Relaxed point defects in SbNa2KSe3 (P213)

Each is one defect in a periodic cell, named by the atoms that it adds and removes. Nearby atoms may have rearranged, and its site needn't be the most stable one. Unless it was free, the lattice is the bulk crystal's, which may come from another functional.

One Se vacancy (K8Na16Sb8Se23, charge +2), relaxed in r2SCAN+rVV10:
55
Lattice="9.1933 9.1933 0 9.1933 0 -9.1933 0 9.1933 -9.1933" pbc="T T T"
Na 9.861 9.724 -17.921
Sb 15.673 16.285 -16.4
Se 14.84 13.719 -16.082
Sb 12.253 12.119 -15.81
Na 17.819 14.276 -14.384
Na 9.807 8.247 -14.32
Se 6.824 7.763 -13.975
Se 11.442 15.092 -13.705
Na 13.165 17.782 -13.204
Na 13.213 8.616 -13.145
Na 14.393 14.361 -13.1
Se 13.958 11.416 -12.367
K 10.831 12.159 -12.213
Sb 7.156 11.166 -11.81
Sb 16.434 11.182 -11.747
Se 7.838 4.477 -11.568
Se 7.887 13.609 -11.589
Se 10.558 9.032 -11.505
Sb 11.18 6.557 -11.223
Sb 11.165 15.715 -11.214
K 7.596 7.631 -10.779
Se 4.443 6.821 -10.607
Se 13.648 6.866 -10.589
Na 4.019 9.75 -9.863
Na 13.201 9.818 -9.78
Na 5.171 13.215 -9.84
Na 14.375 13.18 -9.773
Se 6.894 10.585 -9.334
Se 16.223 10.604 -9.23
Se 11.561 12.42 -9.084
Se 11.361 3.332 -8.917
Na 8.468 4.22 -8.731
Na 8.638 13.082 -8.665
Na 9.8 9.82 -8.632
Se 9.009 7.036 -7.82
Se 8.955 15.971 -7.804
K 12.115 6.368 -7.698
K 3.066 6.202 -7.641
Sb 6.546 7.191 -7.17
Se 6.105 4.673 -6.906
Se 12.415 9.376 -6.838
Se 3.055 9.574 -6.72
Sb 11.835 11.866 -6.598
K 6.12 1.57 -6.11
K 6.339 10.659 -6.112
Se 9.359 11.551 -6.014
Na 9.81 8.661 -5.232
Na 8.569 5.452 -5.115
Se 6.838 7.802 -4.693
Se 2.308 5.94 -4.502
Na 5.221 5.185 -3.987
Se 4.671 2.263 -3.161
K 1.569 3.008 -3.026
Se 10.607 9.017 -2.3
K 7.614 7.597 -1.572

One Se vacancy (K8Na16Sb8Se23, charge -2), relaxed in r2SCAN+rVV10:
55
Lattice="9.1933 9.1933 0 9.1933 0 -9.1933 0 9.1933 -9.1933" pbc="T T T"
Na 9.82 9.707 -17.861
Sb 15.826 16.467 -16.443
Se 15.165 14.017 -16.074
Sb 11.336 11.668 -15.716
Na 9.907 8.305 -14.405
Na 17.812 14.329 -14.385
Se 6.904 7.989 -13.991
Se 11.465 15.111 -13.675
Na 13.189 17.771 -13.212
Na 14.664 14.376 -13.067
Na 13.194 8.61 -13.019
Se 13.978 11.494 -12.303
K 10.878 12.121 -12.29
Sb 16.34 10.516 -11.817
Sb 7.114 11.197 -11.822
Se 7.932 13.616 -11.673
Se 8.165 4.958 -11.553
Se 10.481 8.99 -11.516
Sb 10.855 6.416 -11.179
Sb 11.146 15.702 -11.209
K 7.467 7.834 -10.707
Se 4.416 6.843 -10.58
Se 13.592 6.857 -10.581
Na 14.695 13.169 -9.901
Na 13.391 9.742 -9.802
Na 3.912 9.813 -9.749
Na 5.068 13.268 -9.736
Se 6.904 10.749 -9.304
Se 16.305 10.707 -9.172
Se 11.611 12.398 -9.115
Se 11.476 3.142 -9.041
Na 8.681 4.103 -8.858
Na 9.852 9.8 -8.671
Na 8.625 13.182 -8.593
Se 9.131 7.029 -7.784
Se 9.131 16.068 -7.81
K 12.218 6.083 -7.652
K 3.135 6.116 -7.587
Sb 6.624 7.25 -7.225
Se 12.431 9.322 -6.86
Se 6.138 4.741 -6.849
Se 3.074 9.237 -6.816
Sb 11.793 11.806 -6.626
K 6.179 1.656 -6.153
K 5.807 10.925 -6.181
Se 9.308 11.486 -6.089
Na 9.795 8.648 -5.254
Na 8.578 5.453 -5.196
Se 6.851 8.089 -4.72
Se 2.26 5.834 -4.435
Na 5.15 5.286 -3.892
Se 4.629 2.304 -3.179
K 1.291 2.892 -3.016
Se 10.575 8.987 -2.296
K 7.557 7.423 -1.487

One Se vacancy (K8Na16Sb8Se23, charge +1, atomic moments summing to 0.4 μB), relaxed in r2SCAN+rVV10:
55
Lattice="9.1933 9.1933 0 9.1933 0 -9.1933 0 9.1933 -9.1933" pbc="T T T"
Na 9.853 9.683 -17.904
Sb 15.801 16.388 -16.426
Se 15.117 13.942 -16.104
Sb 11.645 11.768 -15.702
Na 9.869 8.281 -14.373
Na 17.783 14.32 -14.43
Se 6.926 7.858 -13.959
Se 11.454 15.149 -13.671
Na 13.21 8.587 -13.155
Na 14.402 14.399 -13.159
Na 13.204 17.779 -13.203
Se 13.946 11.416 -12.359
K 10.812 12.209 -12.195
Sb 7.174 11.211 -11.82
Sb 16.431 11.188 -11.77
Se 7.818 4.486 -11.584
Se 7.872 13.66 -11.575
Se 10.589 9.051 -11.496
Sb 11.167 6.566 -11.2
Sb 11.165 15.747 -11.185
K 7.608 7.641 -10.79
Se 4.45 6.837 -10.581
Se 13.64 6.83 -10.574
Na 3.996 9.769 -9.824
Na 13.204 9.784 -9.776
Na 5.14 13.178 -9.758
Na 14.383 13.186 -9.786
Se 6.917 10.594 -9.355
Se 16.215 10.63 -9.256
Se 11.555 12.393 -9.084
Se 11.375 3.192 -8.95
Na 8.546 4.184 -8.773
Na 9.796 9.819 -8.628
Na 8.585 13.168 -8.621
Se 9.039 7.023 -7.824
Se 9.089 16.062 -7.848
K 3.075 6.12 -7.612
K 12.185 6.198 -7.624
Sb 6.571 7.214 -7.179
Se 6.129 4.698 -6.895
Se 3.044 9.31 -6.78
Se 12.399 9.336 -6.845
Sb 11.804 11.82 -6.598
K 6.093 10.785 -6.187
K 6.136 1.571 -6.144
Se 9.324 11.537 -6.007
Na 9.836 8.666 -5.226
Na 8.604 5.452 -5.122
Se 6.86 7.87 -4.719
Se 2.289 5.9 -4.463
Na 5.214 5.193 -3.971
Se 4.693 2.273 -3.191
K 1.562 3.005 -3.018
Se 10.621 9.045 -2.286
K 7.612 7.628 -1.566

One Sb vacancy (K8Na16Sb7Se24, charge -3), relaxed in r2SCAN+rVV10:
55
Lattice="9.1933 9.1933 0 9.1933 0 -9.1933 0 9.1933 -9.1933" pbc="T T T"
Na 10.24 10.206 -17.376
Sb 15.766 16.437 -16.356
Se 15.165 13.966 -16.077
Se 9.06 11.56 -15.048
Na 9.921 8.788 -14.43
Na 17.822 14.426 -14.378
Se 6.847 7.831 -13.868
Se 11.496 15.198 -13.623
Na 13.143 8.524 -13.242
Na 13.205 17.814 -13.151
Na 14.472 14.464 -13.104
K 10.845 12.133 -12.527
Se 13.944 11.509 -12.397
Sb 7.338 11.207 -11.976
Sb 16.422 11.229 -11.831
Se 7.906 13.691 -11.553
Se 7.864 4.506 -11.548
Se 10.644 9.003 -11.447
Sb 11.219 15.746 -11.143
Sb 11.188 6.416 -11.041
K 7.661 7.65 -10.727
Se 4.509 6.817 -10.552
Se 13.681 6.839 -10.514
Na 13.133 9.764 -9.871
Na 5.137 13.13 -9.873
Na 14.43 13.194 -9.745
Na 3.961 9.917 -9.593
Se 6.941 10.619 -9.397
Se 16.136 10.608 -9.37
Se 11.578 3.359 -9.344
Se 11.5 12.325 -9.146
Na 9.727 9.707 -8.663
Na 8.511 13.121 -8.627
Na 8.814 3.941 -8.487
Se 8.998 6.924 -7.784
Se 9.032 16.141 -7.791
K 2.867 6.061 -7.583
K 12.113 5.874 -7.539
Sb 6.395 7.35 -7.184
Se 5.799 4.855 -6.887
Se 12.321 9.25 -6.885
Se 3.41 9.016 -6.824
Sb 11.744 11.743 -6.658
K 6.081 1.607 -6.315
K 5.902 10.859 -6.26
Se 9.262 11.492 -6.046
Na 8.519 5.131 -5.278
Na 9.76 8.496 -5.273
Se 6.853 7.899 -4.697
Se 2.27 5.833 -4.343
Na 5.216 5.222 -3.959
Se 4.843 2.269 -3.373
K 1.618 2.885 -3.117
Se 10.64 9.026 -2.206
K 7.666 7.661 -1.543

One Sb vacancy (K8Na16Sb7Se24, charge -2, atomic moments summing to 0.6 μB), relaxed in r2SCAN+rVV10:
55
Lattice="9.1933 9.1933 0 9.1933 0 -9.1933 0 9.1933 -9.1933" pbc="T T T"
Na 10.103 9.975 -17.607
Sb 15.779 16.427 -16.373
Se 15.165 13.959 -16.09
Se 9.321 11.558 -15.275
Na 9.904 8.721 -14.47
Na 17.818 14.401 -14.392
Se 6.871 7.843 -13.889
Se 11.481 15.194 -13.638
Na 13.15 8.572 -13.258
Na 13.194 17.812 -13.17
Na 14.45 14.45 -13.127
K 10.83 12.128 -12.514
Se 13.925 11.496 -12.392
Sb 7.25 11.215 -11.852
Sb 16.403 11.216 -11.825
Se 7.845 4.495 -11.55
Se 7.899 13.679 -11.553
Se 10.614 9.034 -11.442
Sb 11.204 15.751 -11.156
Sb 11.176 6.51 -11.091
K 7.64 7.628 -10.747
Se 4.49 6.83 -10.557
Se 13.664 6.85 -10.523
Na 13.155 9.78 -9.84
Na 5.082 13.152 -9.78
Na 14.407 13.191 -9.757
Na 3.931 9.867 -9.615
Se 6.936 10.603 -9.367
Se 16.119 10.592 -9.357
Se 11.52 3.258 -9.196
Se 11.51 12.345 -9.124
Na 8.748 3.934 -8.586
Na 9.761 9.749 -8.638
Na 8.558 13.163 -8.604
Se 8.994 6.962 -7.806
Se 9.051 16.129 -7.806
K 12.106 5.903 -7.557
K 2.937 6.092 -7.582
Sb 6.454 7.294 -7.155
Se 5.888 4.797 -6.864
Se 12.361 9.272 -6.871
Se 3.332 9.103 -6.826
Sb 11.767 11.762 -6.635
K 6.193 1.597 -6.229
K 5.896 10.853 -6.239
Se 9.284 11.494 -6.026
Na 8.598 5.121 -5.292
Na 9.778 8.537 -5.233
Se 6.867 7.893 -4.689
Se 2.263 5.888 -4.369
Na 5.225 5.242 -3.933
Se 4.776 2.283 -3.28
K 1.58 2.951 -3.051
Se 10.628 9.036 -2.227
K 7.655 7.652 -1.545

One interstitial Se atom (K8Na16Sb8Se25, charge -2), relaxed in r2SCAN+rVV10:
57
Lattice="9.1933 9.1933 0 9.1933 0 -9.1933 0 9.1933 -9.1933" pbc="T T T"
Na 9.773 9.772 -17.714
Sb 15.713 16.412 -16.415
Se 15.115 13.926 -16.109
Sb 11.798 11.706 -15.605
Se 9.271 11.54 -15.128
Na 17.852 14.33 -14.364
Na 9.731 8.688 -14.264
Se 6.872 7.773 -13.891
Se 11.457 15.188 -13.689
Na 13.554 8.875 -13.265
Na 14.424 14.398 -13.187
Na 13.205 17.79 -13.247
Se 13.778 11.494 -12.363
K 10.738 12.36 -12.142
Sb 11.705 7.133 -11.919
Sb 7.199 11.109 -11.765
Sb 16.224 11.031 -11.747
Se 7.69 4.263 -11.554
Se 7.792 13.607 -11.493
Se 10.334 9.412 -11.357
Sb 11.232 15.765 -11.209
K 7.753 7.535 -10.721
Se 4.523 6.852 -10.641
Se 10.382 5.713 -10.471
Se 13.946 7 -10.433
Na 4.02 9.774 -9.764
Na 5.158 13.254 -9.796
Na 13.049 9.79 -9.681
Na 14.371 13.172 -9.739
Se 6.888 10.543 -9.277
Se 16.078 10.568 -9.223
Se 11.538 12.491 -8.963
Se 11.61 3.003 -8.882
Na 8.562 3.953 -8.539
Na 9.805 9.771 -8.5
Na 8.598 13.159 -8.529
K 12.136 6.17 -7.803
K 3.023 6.254 -7.781
Se 9.022 16.134 -7.779
Se 8.941 6.936 -7.663
Sb 6.5 7.182 -7.084
Se 5.953 4.676 -6.888
Se 12.343 9.238 -6.829
Se 3.163 9.212 -6.651
Sb 11.838 11.93 -6.449
K 6.215 10.817 -6.165
K 6.064 1.531 -6.112
Se 9.342 11.454 -5.957
Na 8.575 5.191 -5.158
Na 9.859 8.583 -5.223
Se 2.353 5.322 -4.936
Se 6.901 7.817 -4.632
Na 5.174 5.152 -3.966
Se 4.687 2.223 -3.132
K 1.514 3.007 -2.905
Se 10.659 9.059 -2.205
K 7.779 7.6 -1.553

One interstitial Se atom (K8Na16Sb8Se25, charge -1, atomic moments summing to 0.6 μB), relaxed in r2SCAN+rVV10:
57
Lattice="9.1933 9.1933 0 9.1933 0 -9.1933 0 9.1933 -9.1933" pbc="T T T"
Na 9.794 9.781 -17.723
Sb 15.752 16.395 -16.384
Se 15.113 13.921 -16.13
Sb 11.827 11.689 -15.604
Se 9.292 11.555 -15.142
Na 9.719 8.678 -14.371
Na 17.843 14.357 -14.343
Se 6.866 7.776 -13.885
Se 11.469 15.212 -13.699
Na 13.48 8.801 -13.233
Na 14.396 14.362 -13.193
Na 13.217 17.801 -13.204
Se 13.769 11.448 -12.355
K 10.729 12.358 -12.195
Sb 11.613 7.029 -11.785
Sb 16.226 11.012 -11.767
Sb 7.193 11.137 -11.774
Se 7.662 4.254 -11.6
Se 10.381 9.339 -11.489
Se 7.794 13.63 -11.488
Sb 11.231 15.771 -11.215
K 7.725 7.513 -10.71
Se 4.517 6.846 -10.632
Se 13.896 7.056 -10.506
Se 10.322 5.634 -10.327
Na 5.16 13.236 -9.792
Na 14.386 13.178 -9.774
Na 4.037 9.754 -9.747
Na 13.097 9.852 -9.745
Se 6.925 10.534 -9.293
Se 16.083 10.559 -9.236
Se 11.512 12.423 -9.021
Se 11.67 2.98 -8.878
Na 8.523 3.941 -8.509
Na 9.77 9.767 -8.547
Na 8.57 13.161 -8.535
K 3.034 6.198 -7.769
K 12.16 6.174 -7.758
Se 9.052 16.114 -7.757
Se 8.951 7.005 -7.621
Sb 6.497 7.217 -7.075
Se 5.961 4.701 -6.912
Se 12.359 9.307 -6.825
Se 3.151 9.185 -6.651
Sb 11.804 11.839 -6.531
K 6.182 10.801 -6.162
K 6.122 1.561 -6.108
Se 9.325 11.505 -5.945
Na 8.593 5.216 -5.172
Na 9.813 8.599 -5.176
Se 2.421 5.549 -4.781
Se 6.872 7.817 -4.612
Na 5.27 5.177 -3.973
Se 4.698 2.246 -3.151
K 1.526 3.017 -2.912
Se 10.654 9.064 -2.206
K 7.78 7.602 -1.527

One interstitial K atom (K9Na16Sb8Se24, charge +1), loosely relaxed in r2SCAN+rVV10:
57
Lattice="9.1933 9.1933 0 9.1933 0 -9.1933 0 9.1933 -9.1933" pbc="T T T"
Na 9.727 9.772 -17.761
Sb 15.668 16.34 -16.337
Se 14.852 13.935 -15.914
Sb 11.759 11.787 -15.763
Se 9.287 11.516 -15.136
Na 9.784 8.594 -14.362
Na 17.765 14.407 -14.219
Se 6.864 7.828 -13.901
Se 11.489 15.171 -13.731
Na 13.251 17.853 -13.253
Na 13.149 8.569 -13.166
Na 14.379 14.386 -13.048
Se 13.862 11.427 -12.339
K 10.76 12.171 -12.279
Sb 7.118 11.083 -11.757
Sb 16.35 11.158 -11.766
Se 7.791 4.423 -11.453
Se 7.725 13.594 -11.484
Se 10.578 9.053 -11.418
Sb 11.286 15.904 -11.325
Sb 11.145 6.565 -11.182
K 7.666 7.518 -10.776
Se 13.625 6.826 -10.581
Se 4.498 6.908 -10.578
Na 3.855 9.79 -9.788
Na 13.18 9.76 -9.79
Na 5.002 13.164 -9.833
Na 14.361 13.152 -9.748
Na 9.715 14.26 -9.684
Se 6.715 10.29 -9.344
Se 16.088 10.529 -9.29
Se 11.45 3.176 -9.037
Se 11.492 12.28 -9.013
Na 9.799 9.629 -8.577
Na 8.525 3.931 -8.529
K 8.124 12.763 -8.171
Se 9.024 6.86 -7.797
K 12.107 6.175 -7.69
Se 8.998 16.072 -7.721
K 3.065 6.175 -7.579
Sb 6.558 7.161 -7.178
Se 5.91 4.689 -6.914
Se 3.108 9.293 -6.831
Se 12.39 9.304 -6.843
Sb 11.75 11.753 -6.486
K 6.154 1.572 -6.17
K 6.056 10.67 -6.077
Se 9.332 11.346 -5.715
Na 8.555 5.153 -5.181
Na 9.795 8.479 -5.204
Se 6.839 7.749 -4.693
Se 2.22 5.977 -4.466
Na 5.165 5.2 -3.996
Se 4.681 2.27 -3.233
K 1.568 3.085 -2.94
Se 10.575 9.127 -2.307
K 7.565 7.659 -1.577

One interstitial Na atom (K8Na17Sb8Se24, charge +1), relaxed in r2SCAN+rVV10:
57
Lattice="9.1933 9.1933 0 9.1933 0 -9.1933 0 9.1933 -9.1933" pbc="T T T"
Na 9.732 9.782 -17.763
Sb 15.698 16.336 -16.354
Se 14.92 13.9 -15.988
Sb 11.749 11.811 -15.774
Se 9.283 11.538 -15.118
Na 9.771 8.59 -14.344
Na 17.767 14.378 -14.329
Se 6.827 7.799 -13.903
Se 11.455 15.146 -13.69
Na 13.144 8.577 -13.163
Na 13.224 17.834 -13.199
Na 14.379 14.377 -13.081
Se 13.878 11.417 -12.359
K 10.76 12.163 -12.25
Sb 16.358 11.144 -11.779
Sb 7.13 11.095 -11.711
Se 7.806 4.415 -11.498
Se 10.569 9.044 -11.425
Se 7.763 13.561 -11.25
Sb 11.236 15.855 -11.274
Sb 11.141 6.557 -11.18
K 7.653 7.509 -10.777
Se 13.622 6.835 -10.583
Se 4.469 6.901 -10.571
Na 4.953 13.203 -9.856
Na 13.207 9.733 -9.78
Na 3.852 9.794 -9.788
Na 14.457 13.178 -9.752
Na 9.781 14.105 -9.412
Se 6.735 10.282 -9.302
Se 16.109 10.53 -9.296
Se 11.424 3.176 -9.062
Se 11.737 12.26 -9.073
Na 9.769 9.709 -8.598
Na 8.547 3.95 -8.533
Na 7.74 12.649 -8.226
Se 9.039 6.89 -7.793
K 12.123 6.173 -7.658
Se 9.029 16.114 -7.696
K 3.131 6.205 -7.554
Sb 6.578 7.16 -7.159
Se 5.961 4.685 -6.887
Se 3.097 9.315 -6.825
Se 12.354 9.299 -6.786
Sb 11.781 11.779 -6.552
K 6.151 1.556 -6.157
K 6.047 10.648 -6.059
Se 9.264 11.517 -6.047
Na 9.77 8.565 -5.217
Na 8.573 5.175 -5.146
Se 6.857 7.743 -4.669
Se 2.221 5.961 -4.46
Na 5.154 5.219 -3.99
Se 4.699 2.293 -3.208
K 1.53 3.026 -3.047
Se 10.562 9.096 -2.294
K 7.591 7.62 -1.544

One interstitial Sb atom (K8Na16Sb9Se24, charge +5), loosely relaxed in r2SCAN+rVV10:
57
Lattice="9.1933 9.1933 0 9.1933 0 -9.1933 0 9.1933 -9.1933" pbc="T T T"
Na 9.757 9.618 -17.773
Sb 15.814 16.377 -16.446
Se 15.133 13.912 -16.203
Sb 11.671 11.957 -15.645
Se 9.284 11.486 -15.004
Na 9.686 8.558 -14.5
Na 17.72 14.382 -14.503
Se 6.844 7.707 -13.944
Se 11.39 15.244 -13.678
Na 13.525 8.923 -13.457
Na 14.262 14.535 -13.362
Na 13.206 17.803 -13.152
Se 14.17 11.642 -12.382
K 10.835 12.336 -12.138
Sb 7.263 11.18 -11.776
Sb 11.585 6.94 -11.58
Sb 16.513 11.032 -11.635
Se 10.548 9.13 -11.494
Se 7.846 13.644 -11.481
Se 7.926 4.514 -11.179
Sb 11.206 15.758 -11.177
K 7.503 7.789 -10.888
Se 4.506 6.781 -10.626
Se 13.759 6.974 -10.484
Na 4.187 9.648 -9.88
Sb 9.937 5.275 -9.848
Na 5.339 13.132 -9.779
Na 14.18 13.221 -9.763
Na 13.105 9.919 -9.649
Se 16.043 10.313 -9.276
Se 7.031 10.534 -9.3
Se 11.316 3.25 -9.144
Se 11.46 12.413 -9.075
Na 8.583 13.183 -8.573
Na 9.78 9.915 -8.484
Na 7.972 3.444 -8.072
Se 9.186 6.607 -7.824
Se 9.086 16.075 -7.803
K 2.932 6.267 -7.743
K 12.447 6.37 -7.445
Sb 6.487 7.047 -7.334
Se 3.202 9.576 -6.969
Se 5.73 4.693 -6.852
Se 12.288 9.419 -6.778
Sb 11.765 11.924 -6.599
K 6.261 10.878 -6.263
K 6.037 1.455 -6.013
Se 9.306 11.619 -5.93
Na 8.632 5.16 -5.016
Se 7.056 7.819 -4.979
Na 9.935 8.781 -5.008
Se 2.353 5.809 -4.534
Na 5.338 5.063 -3.909
K 1.696 2.832 -3.199
Se 4.759 2.235 -3.072
Se 10.674 9.072 -2.135
K 7.792 7.493 -1.643

One interstitial Sb atom (K8Na16Sb9Se24, charge +3), relaxed in r2SCAN+rVV10:
57
Lattice="9.1933 9.1933 0 9.1933 0 -9.1933 0 9.1933 -9.1933" pbc="T T T"
Na 9.812 9.674 -17.785
Sb 15.871 16.397 -16.368
Se 15.225 13.93 -16.13
Sb 11.865 11.879 -15.8
Se 9.352 11.632 -15.393
Na 9.782 8.556 -14.424
Na 17.782 14.376 -14.409
Se 6.907 7.756 -13.874
Se 11.421 15.218 -13.677
Na 14.311 14.517 -13.306
Na 13.314 8.729 -13.235
Na 13.197 17.815 -13.16
Se 14.02 11.601 -12.453
K 10.781 12.221 -12.305
Sb 16.405 11.052 -11.759
Sb 7.246 11.182 -11.818
Se 7.898 13.643 -11.573
Se 7.951 4.429 -11.353
Se 10.541 9.022 -11.403
Sb 11.337 6.673 -11.251
Sb 11.193 15.761 -11.187
K 7.543 7.718 -10.77
Se 4.487 6.839 -10.618
Se 13.69 6.927 -10.514
Na 4.127 9.736 -9.86
Na 14.125 13.249 -9.93
Na 5.494 13.26 -9.79
Na 13.036 9.849 -9.734
Sb 9.776 4.947 -9.358
Se 15.929 10.206 -9.403
Se 6.987 10.607 -9.334
Se 11.959 3.278 -9.19
Se 11.472 12.412 -9.129
Na 9.767 9.97 -8.571
Na 8.639 13.217 -8.568
Na 7.608 3.325 -8.271
Se 9.155 7.172 -7.793
Se 9.141 16.113 -7.774
K 3.002 6.22 -7.673
K 12.468 6.341 -7.467
Sb 6.557 7.229 -7.186
Se 3.205 9.402 -6.864
Se 5.819 4.802 -6.811
Se 12.357 9.413 -6.811
Sb 11.808 11.905 -6.634
K 6.239 10.828 -6.221
K 6.105 1.467 -6.035
Se 9.346 11.602 -5.975
Na 8.628 5.234 -5.183
Na 9.88 8.717 -5.108
Se 6.924 7.873 -4.747
Se 2.251 5.88 -4.403
Na 5.279 5.171 -3.903
Se 4.765 2.268 -3.173
K 1.661 2.878 -3.15
Se 10.64 9.072 -2.186
K 7.764 7.468 -1.599

One interstitial Sb atom (K8Na16Sb9Se24, charge +4, atomic moments summing to 0.7 μB), loosely relaxed in r2SCAN+rVV10:
57
Lattice="9.1933 9.1933 0 9.1933 0 -9.1933 0 9.1933 -9.1933" pbc="T T T"
Na 9.791 9.641 -17.79
Sb 15.817 16.383 -16.418
Se 15.148 13.916 -16.189
Sb 11.737 11.879 -15.682
Se 9.319 11.485 -15.041
Na 9.745 8.559 -14.474
Na 17.787 14.401 -14.506
Se 6.873 7.716 -13.92
Se 11.407 15.233 -13.696
Na 13.433 8.838 -13.363
Na 14.284 14.525 -13.349
Na 13.204 17.806 -13.178
Se 14.109 11.612 -12.392
K 10.826 12.33 -12.162
Sb 7.246 11.19 -11.776
Sb 16.473 11.043 -11.671
Sb 11.492 6.86 -11.51
Se 10.562 9.134 -11.513
Se 7.855 13.651 -11.491
Se 7.961 4.487 -11.283
Sb 11.203 15.778 -11.202
K 7.535 7.773 -10.843
Se 4.511 6.796 -10.652
Se 13.74 6.976 -10.522
Na 4.165 9.662 -9.874
Na 5.336 13.172 -9.789
Na 14.223 13.222 -9.781
Sb 9.902 5.181 -9.723
Na 13.112 9.891 -9.703
Se 16.038 10.351 -9.282
Se 7.006 10.557 -9.299
Se 11.483 3.111 -9.139
Se 11.489 12.406 -9.087
Na 8.594 13.183 -8.576
Na 9.787 9.911 -8.545
Na 7.942 3.459 -8.04
K 2.942 6.232 -7.779
Se 9.047 6.808 -7.796
Se 9.091 16.089 -7.801
K 12.409 6.319 -7.492
Sb 6.431 7.137 -7.193
Se 3.228 9.467 -6.923
Se 5.739 4.725 -6.823
Se 12.293 9.375 -6.818
Sb 11.79 11.881 -6.612
K 6.25 10.859 -6.229
K 6.047 1.455 -6.02
Se 9.32 11.61 -5.96
Na 9.907 8.744 -5.062
Na 8.629 5.196 -5.045
Se 6.987 7.844 -4.808
Se 2.391 5.924 -4.581
Na 5.322 5.13 -3.902
K 1.697 2.906 -3.219
Se 4.75 2.25 -3.099
Se 10.666 9.089 -2.185
K 7.773 7.502 -1.592

One interstitial Sb atom (K8Na16Sb9Se24, charge +2, atomic moments summing to 0.6 μB), relaxed in r2SCAN+rVV10:
57
Lattice="9.1933 9.1933 0 9.1933 0 -9.1933 0 9.1933 -9.1933" pbc="T T T"
Na 9.854 9.704 -17.802
Sb 15.834 16.404 -16.414
Se 15.19 13.938 -16.17
Sb 11.846 11.806 -15.719
Se 9.41 11.408 -15.024
Na 17.865 14.418 -14.509
Na 9.846 8.51 -14.414
Se 6.903 7.747 -13.919
Se 11.431 15.23 -13.708
Na 13.311 8.696 -13.259
Na 14.346 14.489 -13.311
Na 13.184 17.798 -13.172
Se 14.003 11.568 -12.447
K 10.833 12.291 -12.19
Sb 16.415 11.124 -11.776
Sb 7.246 11.212 -11.802
Se 7.936 4.485 -11.599
Se 10.624 9.118 -11.477
Se 7.878 13.674 -11.536
Sb 11.319 6.681 -11.328
Sb 11.201 15.795 -11.217
K 7.605 7.76 -10.829
Se 4.506 6.834 -10.65
Se 13.732 6.912 -10.577
Na 4.131 9.738 -9.847
Na 13.104 9.819 -9.785
Na 5.345 13.238 -9.798
Na 14.299 13.228 -9.844
Sb 9.471 4.846 -9.352
Se 15.998 10.378 -9.361
Se 6.999 10.615 -9.322
Se 11.725 3.199 -9.091
Se 11.547 12.429 -9.089
Na 9.813 9.942 -8.631
Na 8.623 13.21 -8.607
Na 7.76 3.194 -7.788
Se 9.057 7.136 -7.818
Se 9.108 16.125 -7.839
K 2.991 6.218 -7.73
K 12.357 6.269 -7.595
Sb 6.509 7.231 -7.152
Se 3.283 9.371 -6.905
Se 5.793 4.792 -6.784
Se 12.327 9.354 -6.842
Sb 11.835 11.864 -6.61
K 6.244 10.843 -6.207
K 6.02 1.418 -5.995
Se 9.357 11.606 -6.001
Na 8.626 5.244 -5.11
Na 9.861 8.72 -5.136
Se 6.943 7.893 -4.731
Se 2.35 5.997 -4.567
Na 5.246 5.215 -3.893
K 1.683 3.003 -3.162
Se 4.748 2.265 -3.133
Se 10.65 9.102 -2.228
K 7.724 7.556 -1.6

Se in place of one K atom (K7Na16Sb8Se25, charge +1), loosely relaxed in r2SCAN+rVV10:
56
Lattice="9.1933 9.1933 0 9.1933 0 -9.1933 0 9.1933 -9.1933" pbc="T T T"
Na 9.776 9.805 -17.776
Sb 15.772 16.397 -16.361
Se 15.171 13.895 -16.16
Sb 11.825 11.829 -15.762
Se 9.336 11.531 -15.162
Na 9.8 8.605 -14.344
Na 17.787 14.471 -14.304
Se 6.842 7.77 -13.872
Se 11.291 15.248 -13.798
Na 13.253 8.641 -13.2
Na 14.383 14.458 -13.199
Na 13.183 17.763 -13.221
Se 14.007 11.526 -12.452
K 10.864 12.324 -12.214
Sb 7.247 10.941 -11.987
Sb 16.454 11.345 -11.761
Se 10.771 9.238 -11.544
Se 7.9 4.652 -11.422
Sb 11.029 15.806 -11.282
Sb 11.126 6.735 -11.227
Se 7.817 13.338 -11.244
Se 4.309 6.83 -10.68
Se 13.648 6.866 -10.649
Se 7.569 7.364 -10.215
Na 3.877 9.724 -9.875
Na 13.239 9.84 -9.855
Na 5.141 13.265 -9.856
Na 14.4 13.303 -9.793
Se 7.004 9.75 -9.62
Se 16.124 10.613 -9.331
Se 11.537 3.209 -9.053
Se 11.606 12.461 -9.053
Na 9.92 9.911 -8.771
Na 8.59 3.872 -8.553
Na 8.76 13.367 -8.448
Se 8.911 7.004 -8.275
Se 9.07 16.212 -7.772
K 12.24 6.18 -7.707
K 2.983 6.211 -7.646
Sb 6.485 7.187 -7.091
Se 12.305 9.318 -6.886
Se 3.25 9.351 -6.857
Se 5.97 4.72 -6.846
Sb 11.824 11.824 -6.588
K 6.127 1.51 -6.222
K 6.224 10.747 -6.212
Se 9.323 11.62 -6.042
Na 9.853 8.767 -5.101
Na 8.482 5.045 -4.92
Se 7.067 7.763 -4.685
Se 2.228 6.012 -4.477
Na 5.084 5.164 -3.939
Se 4.746 2.164 -3.188
K 1.607 3.086 -3.031
Se 10.52 9.125 -2.25
K 7.601 7.574 -1.51
